Relaxed structures: Pt2InS3

The amount of Cd in Pt2InS3 was varied, by putting it in place of one In atom in cells of 36 and 24 atoms. In each cell the atoms and the lattice relaxed.

Pt2InS3 (P-3m1), relaxed in PBEsol (VASP) (doubtful: two programs disagree under PBEsol):
{"group": "P-3m1", "cell": {"a": 7.188, "c": 5.085}, "sites": [["In", "2d", "1/3", "2/3", 0.6245], ["Pt", "1a", 0, 0, 0], ["Pt", "3e", 0, 0.5, 0], ["S", "6i", 0.1719, 0.3438, 0.2288]]}

Cd substituting for In in Pt2InS3 (P-3m1), 16.7% Cd, relaxed in r2SCAN (VASP):
{"group": "R3", "cell": {"a": 12.498, "c": 15.48}, "sites": [["Cd", "3a", 0, 0, 0.8734], ["In", "3a", 0, 0, 0.208], ["In", "3a", 0, 0, 0.5409], ["In", "9b", 0.001, 0.6673, 0.792], ["Pt", "9b", 0, 0.834, 0.0005], ["Pt", "9b", 0.0001, 0.8335, 0.6663], ["Pt", "9b", 0.0001, 0.3331, 0.6669], ["Pt", "9b", 0.1665, 0.6668, 0.9999], ["S", "9b", 0, 0.1604, 0.0762], ["S", "9b", 0.0001, 0.1611, 0.409], ["S", "9b", 0.0009, 0.5066, 0.5908], ["S", "9b", 0.1589, 0.0001, 0.7431], ["S", "9b", 0.1606, 0.8271, 0.2571], ["S", "9b", 0.1611, 0.8271, 0.5909]]}

Cd substituting for In in Pt2InS3 (P-3m1), 16.7% Cd, relaxed in PBEsol (VASP):
{"group": "R3", "cell": {"a": 12.421, "c": 15.211}, "sites": [["Cd", "3a", 0, 0, 0.1264], ["In", "3a", 0, 0, 0.4588], ["In", "3a", 0, 0, 0.7915], ["In", "9b", 0.0006, 0.6659, 0.5419], ["Pt", "9b", 0.0002, 0.8332, 0.6667], ["Pt", "9b", 0.0005, 0.3337, 0.9997], ["Pt", "9b", 0.166, 0.1658, 0.9993], ["Pt", "9b", 0.1667, 0.6667, 0.0006], ["S", "9b", 0.0002, 0.1613, 0.9229], ["S", "9b", 0.001, 0.5059, 0.7433], ["S", "9b", 0.1596, 0, 0.2563], ["S", "9b", 0.1613, 0.8279, 0.4104], ["S", "9b", 0.1618, 0.0002, 0.5901], ["S", "9b", 0.1619, 0.8276, 0.7431]]}

Cd substituting for In in Pt2InS3 (P-3m1), 25% Cd, relaxed in r2SCAN (VASP):
{"group": "P3m1", "cell": {"a": 7.211, "c": 10.344}, "sites": [["Cd", "1a", 0, 0, 0.1902], ["In", "1a", 0, 0, 0.6883], ["In", "1c", "2/3", "1/3", 0.3112], ["In", "1c", "2/3", "1/3", 0.814], ["Pt", "1b", "1/3", "2/3", 0.0001], ["Pt", "1b", "1/3", "2/3", 0.4989], ["Pt", "3d", 0.3323, 0.1662, 0.9999], ["Pt", "3d", 0.3333, 0.1667, 0.5001], ["S", "3d", 0.1594, 0.3188, 0.3853], ["S", "3d", 0.1607, 0.3214, 0.8868], ["S", "3d", 0.5057, 0.0115, 0.6134], ["S", "3d", 0.506, 0.012, 0.1136]]}

Cd substituting for In in Pt2InS3 (P-3m1), 25% Cd, relaxed in PBEsol (VASP):
{"group": "P3m1", "cell": {"a": 7.167, "c": 10.159}, "sites": [["Cd", "1a", 0, 0, 0.1898], ["In", "1a", 0, 0, 0.6876], ["In", "1c", "2/3", "1/3", 0.3119], ["In", "1c", "2/3", "1/3", 0.815], ["Pt", "1b", "1/3", "2/3", 0.4991], ["Pt", "1b", "1/3", "2/3", 0.9998], ["Pt", "3d", 0.3318, 0.1659, 0.9996], ["Pt", "3d", 0.3335, 0.1667, 0.5005], ["S", "3d", 0.1601, 0.3202, 0.3845], ["S", "3d", 0.1614, 0.3227, 0.8852], ["S", "3d", 0.505, 0.0101, 0.6149], ["S", "3d", 0.5055, 0.011, 0.1142]]}
